Relaxed point defects in Ti12Co14Al33 (R3m)

Each is one defect in a periodic cell, named by the atoms that it adds and removes. Nearby atoms may have rearranged, and its site needn't be the most stable one. Unless it was free, the lattice is the bulk crystal's, which may come from another functional.

One interstitial H atom (Al66Co28HTi24, net moment 0.4 μB), relaxed in r2SCAN with the lattice free:
119
Lattice="0 14.4099 -0.0038 8.3177 -14.4099 0.0038 12.4766 -16.808 -13.5797" pbc="T T T"
Al 16.637 -24.017 -13.543
Al 16.637 -14.428 -12.635
Al 12.478 -7.186 -12.635
Al 19.241 -25.52 -12.535
Al 16.637 -21.006 -12.537
Al 15.11 -18.327 -12.533
Al 18.164 -18.327 -12.533
Al 12.478 -13.772 -12.534
Al 14.033 -11.11 -12.539
Ti 18.383 -23.004 -12.063
Ti 14.144 -15.848 -12.05
Ti 19.13 -15.848 -12.05
Ti 16.637 -11.627 -12.066
Ti 14.891 -8.595 -12.067
Ti 12.478 -4.316 -12.058
H 12.478 -16.806 -11.793
Al 14.474 -20.449 -11.024
Al 16.637 -16.724 -11.021
Al 10.326 -13.26 -11.026
Al 14.63 -13.26 -11.026
Al 12.478 -9.523 -11.02
Al 10.482 -6.039 -11.028
Co 16.637 -24.018 -10.447
Co 16.637 -21.63 -10.212
Co 14.554 -18.02 -10.217
Co 12.478 -14.401 -10.214
Co 16.637 -14.409 -10.186
Co 10.382 -10.802 -10.216
Co 14.574 -10.802 -10.216
Co 12.478 -7.21 -10.187
Co 10.402 -3.61 -10.22
Co 12.478 -16.803 -10.075
Al 16.637 -19.217 -9.987
Al 12.478 -11.996 -9.982
Al 14.639 -15.573 -9.356
Al 16.637 -12.076 -9.36
Al 10.449 -8.371 -9.361
Al 14.507 -8.371 -9.361
Al 12.478 -4.888 -9.365
Al 10.317 -1.163 -9.36
Ti 14.847 -20.228 -8.244
Ti 10.704 -13.049 -8.245
Ti 14.252 -13.049 -8.245
Ti 12.478 -9.937 -8.246
Ti 10.109 -5.818 -8.248
Ti 8.319 -2.762 -8.236
Al 13.963 -17.667 -7.908
Al 12.478 -15.101 -7.911
Al 9.859 -10.499 -7.881
Al 15.097 -10.499 -7.881
Al 8.319 -7.818 -7.875
Al 10.992 -3.257 -7.912
Al 12.478 -7.203 -7.736
Al 8.319 -0.003 -7.731
Co 8.319 -11.98 -6.762
Al 12.478 -11.999 -6.829
Co 6.265 -8.423 -6.764
Co 10.373 -8.423 -6.764
Al 8.319 -4.818 -6.819
Co 6.221 -1.21 -6.75
Co 12.478 -19.191 -6.747
Co 10.417 -15.62 -6.746
Al 8.319 -9.607 -5.854
Al 12.478 -16.81 -5.824
Al 9.854 -13.516 -5.721
Al 12.478 -8.967 -5.72
Al 5.694 -6.328 -5.722
Al 10.944 -6.328 -5.722
Al 8.319 -1.781 -5.721
Al 6.784 0.893 -5.725
Ti 12.478 -14.045 -5.407
Ti 10.725 -10.988 -5.376
Ti 8.319 -6.839 -5.367
Ti 6.548 -3.788 -5.405
Ti 10.09 -3.788 -5.405
Ti 5.913 3.422 -5.38
Al 10.482 -15.659 -4.212
Al 8.319 -11.903 -4.215
Al 6.332 -8.459 -4.211
Al 10.306 -8.459 -4.211
Al 4.16 -4.708 -4.209
Al 6.156 -1.249 -4.216
Al 8.319 -4.797 -3.629
Al 4.16 2.395 -3.623
Co 10.401 -13.205 -3.386
Co 6.245 -6.005 -3.386
Co 10.393 -6.005 -3.386
Co 8.319 -2.403 -3.385
Co 6.237 1.205 -3.389
Co 4.16 4.794 -3.39
Al 4.16 7.2 -3.263
Al 8.319 0.003 -3.221
Al 10.341 -10.768 -2.583
Al 8.319 -7.276 -2.579
Al 6.175 -3.574 -2.596
Al 10.463 -3.574 -2.596
Al 4.16 -0.072 -2.601
Al 6.297 3.642 -2.587
Ti 8.319 -12.338 -1.462
Ti 5.895 -8.206 -1.452
Ti 4.16 -5.209 -1.455
Ti 1.789 -1.037 -1.465
Ti 6.531 -1.037 -1.465
Ti 2.426 6.204 -1.456
Al 8.319 -9.589 -0.972
Al 6.769 -5.698 -1.033
Al 8.319 -2.999 -1.029
Al 4.16 -2.421 -0.984
Al 2.594 1.495 -1.027
Al 5.726 1.495 -1.027
Al 4.16 4.19 -1.033
Al 1.551 8.712 -1.036
Co 4.16 -0.038 -0.06
Al 8.319 0.004 -0.141
Co 6.269 -10.798 -0.045
Co 8.319 -7.231 -0.037
Co 2.105 -3.584 -0.049
Co 6.216 -3.584 -0.049
Co 2.052 3.612 -0.049
